Relaxed structures from a DFT study of HfCl4 adsorbed on GaN(0001), with three Cl for every four top Ga atoms

They can include metastable forms and reference structures, such as a clean host or a free molecule. Learned potentials proposed many of the starting structures, and made any amorphous part.

A slab (Cl13Ga48H9HfN48), relaxed in r2SCAN+rVV10 with the first 57 atoms held:
119
Lattice="11.0056 0 0 -5.5028 9.5311 0 0 0 33" pbc="T T F"
H 1.829 0.009 5
H -0.906 1.589 5
H 1.829 3.167 5
H 7.332 3.187 5
H 4.597 4.766 5
H 7.332 6.345 5
H 1.829 6.364 5
H -0.906 7.943 5
H 1.829 9.522 5
N 7.339 0.003 6.02
N 4.586 1.589 5.954
N 10.085 1.589 6.02
N 1.836 3.18 6.02
N 7.339 3.174 6.02
N -0.917 4.766 5.954
N 4.582 4.766 6.02
N -3.667 6.357 6.02
N 1.836 6.351 6.02
N -0.921 7.943 6.02
N 4.586 7.943 5.954
N -3.667 9.528 6.02
Ga 3.708 0.068 6.603
Ga 0.917 1.589 6.639
Ga 6.341 1.589 6.603
Ga 3.708 3.109 6.603
Ga -1.795 3.245 6.603
Ga 0.838 4.766 6.603
Ga 6.42 4.766 6.639
Ga -1.795 6.286 6.603
Ga 3.708 6.422 6.603
Ga 0.917 7.943 6.639
Ga 6.341 7.943 6.603
Ga 3.708 9.463 6.603
N 3.668 0 8.56
N 9.171 0 8.56
N 0.917 1.589 8.56
N 6.42 1.589 8.56
N -1.834 3.177 8.56
N 3.668 3.177 8.56
N 0.917 4.766 8.56
N 6.42 4.766 8.56
N -1.834 6.354 8.56
N 3.668 6.354 8.56
N -4.586 7.943 8.56
N 0.917 7.943 8.56
Ga 1.834 0 9.198
Ga 7.337 0 9.198
Ga -0.917 1.589 9.198
Ga 4.586 1.589 9.198
Ga 1.834 3.177 9.198
Ga 7.337 3.177 9.198
Ga -0.917 4.766 9.198
Ga 4.586 4.766 9.198
Ga -3.668 6.354 9.198
Ga 1.834 6.354 9.198
Ga -0.917 7.943 9.198
Ga 4.586 7.943 9.198
N 1.843 0.02 11.131
N 7.346 3.163 11.131
N 4.583 4.759 11.127
N -3.662 6.351 11.127
N 1.813 6.356 11.131
N 4.583 7.951 11.129
N -0.913 1.584 11.155
N 4.588 1.596 11.153
N 1.837 3.18 11.155
N -0.923 4.767 11.157
N -0.923 7.941 11.151
N 1.838 9.524 11.151
Ga 6.426 4.752 11.733
Ga 3.653 6.356 11.726
Ga -4.576 7.955 11.727
Ga 3.674 0.007 11.811
Ga 0.921 1.592 11.809
Ga 6.423 1.581 11.811
Ga 3.672 3.179 11.811
Ga 9.172 3.173 11.803
Ga 0.912 4.768 11.803
Ga -1.838 6.357 11.812
Ga 0.909 7.944 11.816
Ga 3.668 9.527 11.811
N 6.426 4.742 13.648
N 3.644 6.361 13.644
N -4.567 7.96 13.644
N 3.672 0.018 13.745
N 6.435 1.576 13.744
N 0.899 7.937 13.748
N 0.931 1.599 13.759
N 3.682 3.22 13.793
N 9.173 3.16 13.756
N 0.902 4.773 13.756
N -1.878 6.346 13.794
N 3.698 9.499 13.793
Ga 4.617 4.834 14.279
Ga 7.262 6.349 14.282
Ga 4.628 7.881 14.277
Ga -0.9 1.583 14.395
Ga 4.607 1.589 14.45
Ga 1.831 3.196 14.396
Ga 7.326 3.165 14.399
Ga -0.931 4.753 14.392
Ga 1.83 6.37 14.398
Ga -3.652 9.527 14.398
Ga -0.929 7.961 14.453
Ga 1.824 9.513 14.453
Cl 5.502 6.356 16.064
Cl 7.174 3.603 16.492
Cl 2.286 6.285 16.491
Cl -3.953 9.175 16.492
Cl 9.996 1.558 16.613
Cl 4.593 1.67 16.575
Cl 1.909 3.112 16.613
Cl -0.896 4.863 16.611
Cl -0.988 7.91 16.579
Cl 1.902 9.487 16.579
Hf 0 3.18 18.436
Cl 1.002 1.381 19.477
Cl 8.944 3.209 19.472
Cl 1.052 4.95 19.476

A slab (Cl13Ga48H9HfN48), relaxed in r2SCAN+rVV10 with the first 57 atoms held:
119
Lattice="11.0056 0 0 -5.5028 9.5311 0 0 0 33" pbc="T T F"
H 1.829 0.009 5
H -0.906 1.589 5
H 1.829 3.167 5
H 7.332 3.187 5
H 4.597 4.766 5
H 7.332 6.345 5
H 1.829 6.364 5
H -0.906 7.943 5
H 1.829 9.522 5
N 7.339 0.003 6.02
N 4.586 1.589 5.954
N 10.085 1.589 6.02
N 1.836 3.18 6.02
N 7.339 3.174 6.02
N -0.917 4.766 5.954
N 4.582 4.766 6.02
N -3.667 6.357 6.02
N 1.836 6.351 6.02
N -0.921 7.943 6.02
N 4.586 7.943 5.954
N -3.667 9.528 6.02
Ga 3.708 0.068 6.603
Ga 0.917 1.589 6.639
Ga 6.341 1.589 6.603
Ga 3.708 3.109 6.603
Ga -1.795 3.245 6.603
Ga 0.838 4.766 6.603
Ga 6.42 4.766 6.639
Ga -1.795 6.286 6.603
Ga 3.708 6.422 6.603
Ga 0.917 7.943 6.639
Ga 6.341 7.943 6.603
Ga 3.708 9.463 6.603
N 3.668 0 8.56
N 9.171 0 8.56
N 0.917 1.589 8.56
N 6.42 1.589 8.56
N -1.834 3.177 8.56
N 3.668 3.177 8.56
N 0.917 4.766 8.56
N 6.42 4.766 8.56
N -1.834 6.354 8.56
N 3.668 6.354 8.56
N -4.586 7.943 8.56
N 0.917 7.943 8.56
Ga 1.834 0 9.198
Ga 7.337 0 9.198
Ga -0.917 1.589 9.198
Ga 4.586 1.589 9.198
Ga 1.834 3.177 9.198
Ga 7.337 3.177 9.198
Ga -0.917 4.766 9.198
Ga 4.586 4.766 9.198
Ga -3.668 6.354 9.198
Ga 1.834 6.354 9.198
Ga -0.917 7.943 9.198
Ga 4.586 7.943 9.198
N 1.842 0.001 11.146
N 7.312 0.018 11.128
N 4.575 1.578 11.144
N 10.086 1.58 11.144
N 1.829 3.184 11.144
N 7.362 3.199 11.148
N 4.593 4.731 11.146
N -0.904 4.762 11.144
N 1.861 6.368 11.127
N 7.307 6.367 11.15
N -0.919 7.912 11.13
N 4.582 7.956 11.144
Ga 9.138 0.001 11.781
Ga 0.917 1.59 11.78
Ga 6.41 1.626 11.774
Ga -1.805 3.177 11.817
Ga 3.655 3.151 11.818
Ga 0.935 4.795 11.778
Ga 6.42 4.767 11.818
Ga -1.861 6.327 11.777
Ga 3.705 6.342 11.768
Ga 0.918 7.944 11.752
Ga 6.403 7.968 11.822
Ga -1.819 9.501 11.781
N 9.065 0.014 13.726
N 0.917 1.591 13.706
N 6.39 1.674 13.702
N 0.984 4.852 13.724
N -1.892 6.287 13.71
N 3.755 6.329 13.693
N 0.919 7.944 13.68
N -1.796 9.431 13.727
N 3.631 3.106 13.788
N -1.754 3.177 13.786
N 6.421 4.769 13.769
N 6.374 8.012 13.795
Ga 7.226 0.043 14.339
Ga 1.928 6.433 14.328
Ga -0.894 7.828 14.332
Ga 1.865 0.045 14.396
Ga 4.566 1.5 14.445
Ga 10.108 1.537 14.394
Ga 1.782 3.186 14.396
Ga 7.381 3.204 14.403
Ga 4.586 4.712 14.405
Ga -0.831 4.787 14.439
Ga 7.291 6.38 14.414
Ga 4.51 7.996 14.439
Cl 2.848 7.378 16.234
Cl 6.004 0.343 16.26
Cl 10.469 0.346 16.303
Cl 2.771 0.993 16.284
Cl 0.535 3.52 16.295
Cl -0.518 6.618 16.257
Cl 7.815 3.234 16.526
Cl 4.38 4.338 16.534
Cl 7.077 6.765 16.541
Cl -1.439 8.611 19.227
Cl -1.868 4.847 19.32
Cl 1.593 6.314 19.368
Hf -0.592 6.623 20.03
Cl -0.65 6.687 22.326

A slab (Cl13Ga48H9HfN48), relaxed in r2SCAN+rVV10 with the first 57 atoms held:
119
Lattice="11.0056 0 0 -5.5028 9.5311 0 0 0 33" pbc="T T F"
H 1.829 0.009 5
H -0.906 1.589 5
H 1.829 3.167 5
H 7.332 3.187 5
H 4.597 4.766 5
H 7.332 6.345 5
H 1.829 6.364 5
H -0.906 7.943 5
H 1.829 9.522 5
N 7.339 0.003 6.02
N 4.586 1.589 5.954
N 10.085 1.589 6.02
N 1.836 3.18 6.02
N 7.339 3.174 6.02
N -0.917 4.766 5.954
N 4.582 4.766 6.02
N -3.667 6.357 6.02
N 1.836 6.351 6.02
N -0.921 7.943 6.02
N 4.586 7.943 5.954
N -3.667 9.528 6.02
Ga 3.708 0.068 6.603
Ga 0.917 1.589 6.639
Ga 6.341 1.589 6.603
Ga 3.708 3.109 6.603
Ga -1.795 3.245 6.603
Ga 0.838 4.766 6.603
Ga 6.42 4.766 6.639
Ga -1.795 6.286 6.603
Ga 3.708 6.422 6.603
Ga 0.917 7.943 6.639
Ga 6.341 7.943 6.603
Ga 3.708 9.463 6.603
N 3.668 0 8.56
N 9.171 0 8.56
N 0.917 1.589 8.56
N 6.42 1.589 8.56
N -1.834 3.177 8.56
N 3.668 3.177 8.56
N 0.917 4.766 8.56
N 6.42 4.766 8.56
N -1.834 6.354 8.56
N 3.668 6.354 8.56
N -4.586 7.943 8.56
N 0.917 7.943 8.56
Ga 1.834 0 9.198
Ga 7.337 0 9.198
Ga -0.917 1.589 9.198
Ga 4.586 1.589 9.198
Ga 1.834 3.177 9.198
Ga 7.337 3.177 9.198
Ga -0.917 4.766 9.198
Ga 4.586 4.766 9.198
Ga -3.668 6.354 9.198
Ga 1.834 6.354 9.198
Ga -0.917 7.943 9.198
Ga 4.586 7.943 9.198
N 1.842 0.002 11.146
N 7.312 0.018 11.129
N 4.575 1.578 11.144
N 10.085 1.579 11.143
N 1.829 3.185 11.143
N 7.362 3.199 11.147
N 4.593 4.731 11.145
N -0.905 4.762 11.145
N 1.86 6.37 11.127
N -0.92 7.911 11.131
N 4.583 7.956 11.144
N 7.308 6.367 11.151
Ga 9.137 0.001 11.781
Ga 0.917 1.59 11.779
Ga 6.409 1.626 11.775
Ga -1.806 3.176 11.815
Ga 3.655 3.151 11.817
Ga 0.935 4.796 11.778
Ga 6.42 4.767 11.818
Ga -1.86 6.327 11.781
Ga 3.705 6.342 11.767
Ga 0.917 7.945 11.754
Ga 6.403 7.968 11.821
Ga -1.819 9.502 11.782
N 9.065 0.012 13.727
N 0.915 1.593 13.705
N 6.39 1.675 13.704
N 0.983 4.855 13.723
N -1.89 6.284 13.716
N 3.754 6.329 13.691
N 0.918 7.947 13.682
N -1.796 9.432 13.729
N 3.63 3.108 13.785
N -1.756 3.174 13.783
N 6.42 4.769 13.768
N 6.375 8.013 13.795
Ga 7.224 0.044 14.343
Ga 1.928 6.436 14.327
Ga -0.895 7.829 14.338
Ga 1.865 0.048 14.393
Ga 4.565 1.504 14.446
Ga 10.106 1.536 14.393
Ga 1.781 3.188 14.395
Ga 7.38 3.206 14.404
Ga 4.586 4.712 14.403
Ga -0.831 4.781 14.439
Ga 7.291 6.38 14.416
Ga 4.511 7.994 14.439
Cl 2.851 7.376 16.234
Cl 6.01 0.361 16.268
Cl 10.466 0.359 16.307
Cl 2.768 1.021 16.274
Cl 0.513 3.542 16.286
Cl -0.527 6.664 16.273
Cl 7.823 3.261 16.527
Cl 4.38 4.333 16.532
Cl 7.056 6.767 16.54
Cl -2.046 8.58 19.201
Cl -1.476 4.819 19.269
Cl 1.456 7.199 19.493
Hf -0.756 6.867 20.04
Cl -0.941 6.88 22.33

A slab (Cl13Ga48H9HfN48), relaxed in r2SCAN+rVV10 with the first 57 atoms held:
119
Lattice="11.0056 0 0 -5.5028 9.5311 0 0 0 33" pbc="T T F"
H 1.829 0.009 5
H -0.906 1.589 5
H 1.829 3.167 5
H 7.332 3.187 5
H 4.597 4.766 5
H 7.332 6.345 5
H 1.829 6.364 5
H -0.906 7.943 5
H 1.829 9.522 5
N 7.339 0.003 6.02
N 4.586 1.589 5.954
N 10.085 1.589 6.02
N 1.836 3.18 6.02
N 7.339 3.174 6.02
N -0.917 4.766 5.954
N 4.582 4.766 6.02
N -3.667 6.357 6.02
N 1.836 6.351 6.02
N -0.921 7.943 6.02
N 4.586 7.943 5.954
N -3.667 9.528 6.02
Ga 3.708 0.068 6.603
Ga 0.917 1.589 6.639
Ga 6.341 1.589 6.603
Ga 3.708 3.109 6.603
Ga -1.795 3.245 6.603
Ga 0.838 4.766 6.603
Ga 6.42 4.766 6.639
Ga -1.795 6.286 6.603
Ga 3.708 6.422 6.603
Ga 0.917 7.943 6.639
Ga 6.341 7.943 6.603
Ga 3.708 9.463 6.603
N 3.668 0 8.56
N 9.171 0 8.56
N 0.917 1.589 8.56
N 6.42 1.589 8.56
N -1.834 3.177 8.56
N 3.668 3.177 8.56
N 0.917 4.766 8.56
N 6.42 4.766 8.56
N -1.834 6.354 8.56
N 3.668 6.354 8.56
N -4.586 7.943 8.56
N 0.917 7.943 8.56
Ga 1.834 0 9.198
Ga 7.337 0 9.198
Ga -0.917 1.589 9.198
Ga 4.586 1.589 9.198
Ga 1.834 3.177 9.198
Ga 7.337 3.177 9.198
Ga -0.917 4.766 9.198
Ga 4.586 4.766 9.198
Ga -3.668 6.354 9.198
Ga 1.834 6.354 9.198
Ga -0.917 7.943 9.198
Ga 4.586 7.943 9.198
N 1.843 0.002 11.145
N 7.311 0.018 11.129
N 4.575 1.579 11.144
N 10.085 1.58 11.144
N 1.828 3.185 11.144
N 7.363 3.199 11.148
N 4.591 4.733 11.147
N -0.903 4.762 11.143
N 1.862 6.368 11.128
N 7.306 6.366 11.148
N -0.919 7.912 11.129
N 4.582 7.957 11.144
Ga 9.137 0.001 11.781
Ga 0.917 1.59 11.778
Ga 6.41 1.626 11.774
Ga -1.804 3.178 11.818
Ga 3.654 3.151 11.818
Ga 0.935 4.795 11.781
Ga 6.42 4.766 11.816
Ga -1.86 6.327 11.774
Ga 3.705 6.343 11.773
Ga 0.918 7.944 11.754
Ga 6.403 7.968 11.818
Ga -1.818 9.501 11.781
N 9.063 0.014 13.728
N 0.916 1.59 13.704
N 6.39 1.674 13.703
N 0.983 4.853 13.726
N -1.892 6.286 13.703
N 3.756 6.334 13.701
N 0.919 7.944 13.681
N -1.793 9.43 13.726
N 3.629 3.107 13.787
N -1.753 3.179 13.788
N 6.42 4.767 13.767
N 6.377 8.011 13.791
Ga 7.222 0.042 14.34
Ga 1.927 6.433 14.336
Ga -0.894 7.825 14.337
Ga 1.868 0.045 14.39
Ga 4.566 1.502 14.446
Ga 10.108 1.537 14.393
Ga 1.78 3.186 14.394
Ga 7.381 3.204 14.404
Ga 4.586 4.712 14.407
Ga -0.831 4.792 14.447
Ga 7.294 6.379 14.398
Ga 4.515 8 14.443
Cl 5.999 0.344 16.262
Cl 10.471 0.311 16.294
Cl 2.767 0.998 16.278
Cl 0.528 3.507 16.291
Cl -0.539 6.62 16.257
Cl 2.816 7.346 16.256
Cl 7.821 3.238 16.528
Cl 4.397 4.321 16.535
Cl 7.053 6.758 16.531
Cl -1.535 4.783 19.245
Cl -2.14 8.519 19.23
Cl 5.952 6.124 19.836
Hf -2.799 6.498 20.123
Cl -2.387 6.572 22.382

A slab (Cl13Ga48H9HfN48), relaxed in r2SCAN+rVV10 with the first 57 atoms held:
119
Lattice="11.0056 0 0 -5.5028 9.5311 0 0 0 33" pbc="T T F"
H 1.829 0.009 5
H -0.906 1.589 5
H 1.829 3.167 5
H 7.332 3.187 5
H 4.597 4.766 5
H 7.332 6.345 5
H 1.829 6.364 5
H -0.906 7.943 5
H 1.829 9.522 5
N 7.339 0.003 6.02
N 4.586 1.589 5.954
N 10.085 1.589 6.02
N 1.836 3.18 6.02
N 7.339 3.174 6.02
N -0.917 4.766 5.954
N 4.582 4.766 6.02
N -3.667 6.357 6.02
N 1.836 6.351 6.02
N -0.921 7.943 6.02
N 4.586 7.943 5.954
N -3.667 9.528 6.02
Ga 3.708 0.068 6.603
Ga 0.917 1.589 6.639
Ga 6.341 1.589 6.603
Ga 3.708 3.109 6.603
Ga -1.795 3.245 6.603
Ga 0.838 4.766 6.603
Ga 6.42 4.766 6.639
Ga -1.795 6.286 6.603
Ga 3.708 6.422 6.603
Ga 0.917 7.943 6.639
Ga 6.341 7.943 6.603
Ga 3.708 9.463 6.603
N 3.668 0 8.56
N 9.171 0 8.56
N 0.917 1.589 8.56
N 6.42 1.589 8.56
N -1.834 3.177 8.56
N 3.668 3.177 8.56
N 0.917 4.766 8.56
N 6.42 4.766 8.56
N -1.834 6.354 8.56
N 3.668 6.354 8.56
N -4.586 7.943 8.56
N 0.917 7.943 8.56
Ga 1.834 0 9.198
Ga 7.337 0 9.198
Ga -0.917 1.589 9.198
Ga 4.586 1.589 9.198
Ga 1.834 3.177 9.198
Ga 7.337 3.177 9.198
Ga -0.917 4.766 9.198
Ga 4.586 4.766 9.198
Ga -3.668 6.354 9.198
Ga 1.834 6.354 9.198
Ga -0.917 7.943 9.198
Ga 4.586 7.943 9.198
N 1.844 0.002 11.144
N 7.311 0.017 11.129
N 4.576 1.579 11.144
N 10.085 1.58 11.144
N 1.829 3.185 11.145
N 7.363 3.198 11.148
N 4.591 4.733 11.147
N -0.903 4.762 11.143
N 1.862 6.368 11.129
N 7.306 6.366 11.148
N -0.918 7.912 11.128
N 4.582 7.957 11.144
Ga 9.136 0.001 11.781
Ga 0.917 1.59 11.778
Ga 6.41 1.625 11.775
Ga -1.804 3.179 11.818
Ga 3.655 3.151 11.819
Ga 0.935 4.795 11.782
Ga 6.419 4.764 11.815
Ga -1.86 6.328 11.771
Ga 3.706 6.344 11.775
Ga 0.918 7.942 11.755
Ga 6.403 7.969 11.816
Ga -1.817 9.501 11.78
N 9.063 0.013 13.727
N 0.916 1.59 13.704
N 6.392 1.674 13.704
N 0.983 4.853 13.728
N -1.893 6.288 13.7
N 3.759 6.334 13.705
N 0.917 7.942 13.683
N -1.791 9.431 13.726
N 3.63 3.107 13.789
N -1.751 3.18 13.787
N 6.42 4.764 13.765
N 6.377 8.013 13.787
Ga 7.222 0.041 14.34
Ga 1.928 6.432 14.339
Ga -0.895 7.824 14.338
Ga 1.869 0.046 14.389
Ga 4.567 1.501 14.446
Ga 10.108 1.537 14.393
Ga 1.78 3.185 14.394
Ga 7.385 3.204 14.405
Ga 4.588 4.711 14.41
Ga -0.831 4.795 14.447
Ga 7.292 6.379 14.387
Ga 4.517 8.002 14.446
Cl 5.992 0.341 16.26
Cl 10.464 0.305 16.291
Cl 2.761 0.982 16.283
Cl 0.536 3.497 16.294
Cl -0.557 6.598 16.258
Cl 2.806 7.338 16.262
Cl 7.831 3.235 16.529
Cl 4.405 4.314 16.537
Cl 7.026 6.756 16.519
Cl -2.012 8.454 19.183
Cl 5.226 7.794 19.361
Cl 7.713 4.913 19.696
Hf -3.685 7.146 20.086
Cl -3.632 7.462 22.361

A slab (Cl9Ga48H9N48), relaxed in r2SCAN+rVV10 with the first 57 atoms held:
114
Lattice="11.0056 0 0 -5.5028 9.5311 0 0 0 29" pbc="T T F"
H 1.829 0.009 5
H -0.906 1.589 5
H 1.829 3.167 5
H 7.332 3.187 5
H 4.597 4.766 5
H 7.332 6.345 5
H 1.829 6.364 5
H -0.906 7.943 5
H 1.829 9.522 5
N 7.339 0.003 6.02
N 4.586 1.589 5.954
N 10.085 1.589 6.02
N 1.836 3.18 6.02
N 7.339 3.174 6.02
N -0.917 4.766 5.954
N 4.582 4.766 6.02
N -3.667 6.357 6.02
N 1.836 6.351 6.02
N -0.921 7.943 6.02
N 4.586 7.943 5.954
N -3.667 9.528 6.02
Ga 3.708 0.068 6.603
Ga 0.917 1.589 6.639
Ga 6.341 1.589 6.603
Ga 3.708 3.109 6.603
Ga -1.795 3.245 6.603
Ga 0.838 4.766 6.603
Ga 6.42 4.766 6.639
Ga -1.795 6.286 6.603
Ga 3.708 6.422 6.603
Ga 0.917 7.943 6.639
Ga 6.341 7.943 6.603
Ga 3.708 9.463 6.603
N 3.668 0 8.56
N 9.171 0 8.56
N 0.917 1.589 8.56
N 6.42 1.589 8.56
N -1.834 3.177 8.56
N 3.668 3.177 8.56
N 0.917 4.766 8.56
N 6.42 4.766 8.56
N -1.834 6.354 8.56
N 3.668 6.354 8.56
N -4.586 7.943 8.56
N 0.917 7.943 8.56
Ga 1.834 0 9.198
Ga 7.337 0 9.198
Ga -0.917 1.589 9.198
Ga 4.586 1.589 9.198
Ga 1.834 3.177 9.198
Ga 7.337 3.177 9.198
Ga -0.917 4.766 9.198
Ga 4.586 4.766 9.198
Ga -3.668 6.354 9.198
Ga 1.834 6.354 9.198
Ga -0.917 7.943 9.198
Ga 4.586 7.943 9.198
N 1.86 0.022 11.147
N 7.331 0.007 11.145
N 4.599 1.585 11.144
N 10.094 1.555 11.147
N 1.803 3.189 11.148
N 7.365 3.191 11.129
N 4.584 4.734 11.129
N -0.921 4.779 11.143
N 1.844 6.355 11.145
N 7.311 6.371 11.128
N -0.921 7.933 11.144
N 4.576 7.932 11.144
Ga 3.699 0.001 11.818
Ga 0.917 1.589 11.818
Ga 6.437 1.618 11.781
Ga 3.64 3.15 11.775
Ga -1.797 3.166 11.774
Ga 0.9 4.791 11.819
Ga 6.42 4.766 11.754
Ga 3.686 6.324 11.78
Ga -1.869 6.354 11.78
Ga 0.917 7.943 11.78
Ga -4.594 7.98 11.774
Ga 3.655 9.504 11.818
N 6.487 1.674 13.726
N 3.609 3.108 13.705
N -1.745 3.153 13.702
N 6.422 4.765 13.682
N 3.713 6.253 13.726
N -1.941 6.364 13.725
N 0.918 7.941 13.707
N -4.61 8.028 13.702
N 3.752 -0.001 13.787
N 0.918 1.587 13.768
N 0.874 4.834 13.789
N 3.63 9.457 13.788
Ga 7.43 3.253 14.336
Ga 4.609 4.645 14.337
Ga 7.225 6.394 14.336
Ga 1.883 0.028 14.407
Ga 7.284 0.007 14.393
Ga 10.091 1.532 14.408
Ga 4.672 1.614 14.445
Ga 1.788 3.201 14.409
Ga -0.986 4.82 14.443
Ga 1.87 6.395 14.392
Ga -0.897 7.888 14.391
Ga 4.572 7.854 14.442
Cl 6.048 0.33 16.294
Cl 4.959 3.435 16.259
Cl 8.317 4.161 16.256
Cl -0.554 6.67 16.296
Cl 6 6.71 16.258
Cl 2.753 7.307 16.294
Cl 2.333 0.073 16.531
Cl 9.896 1.123 16.532
Cl 1.536 3.579 16.532
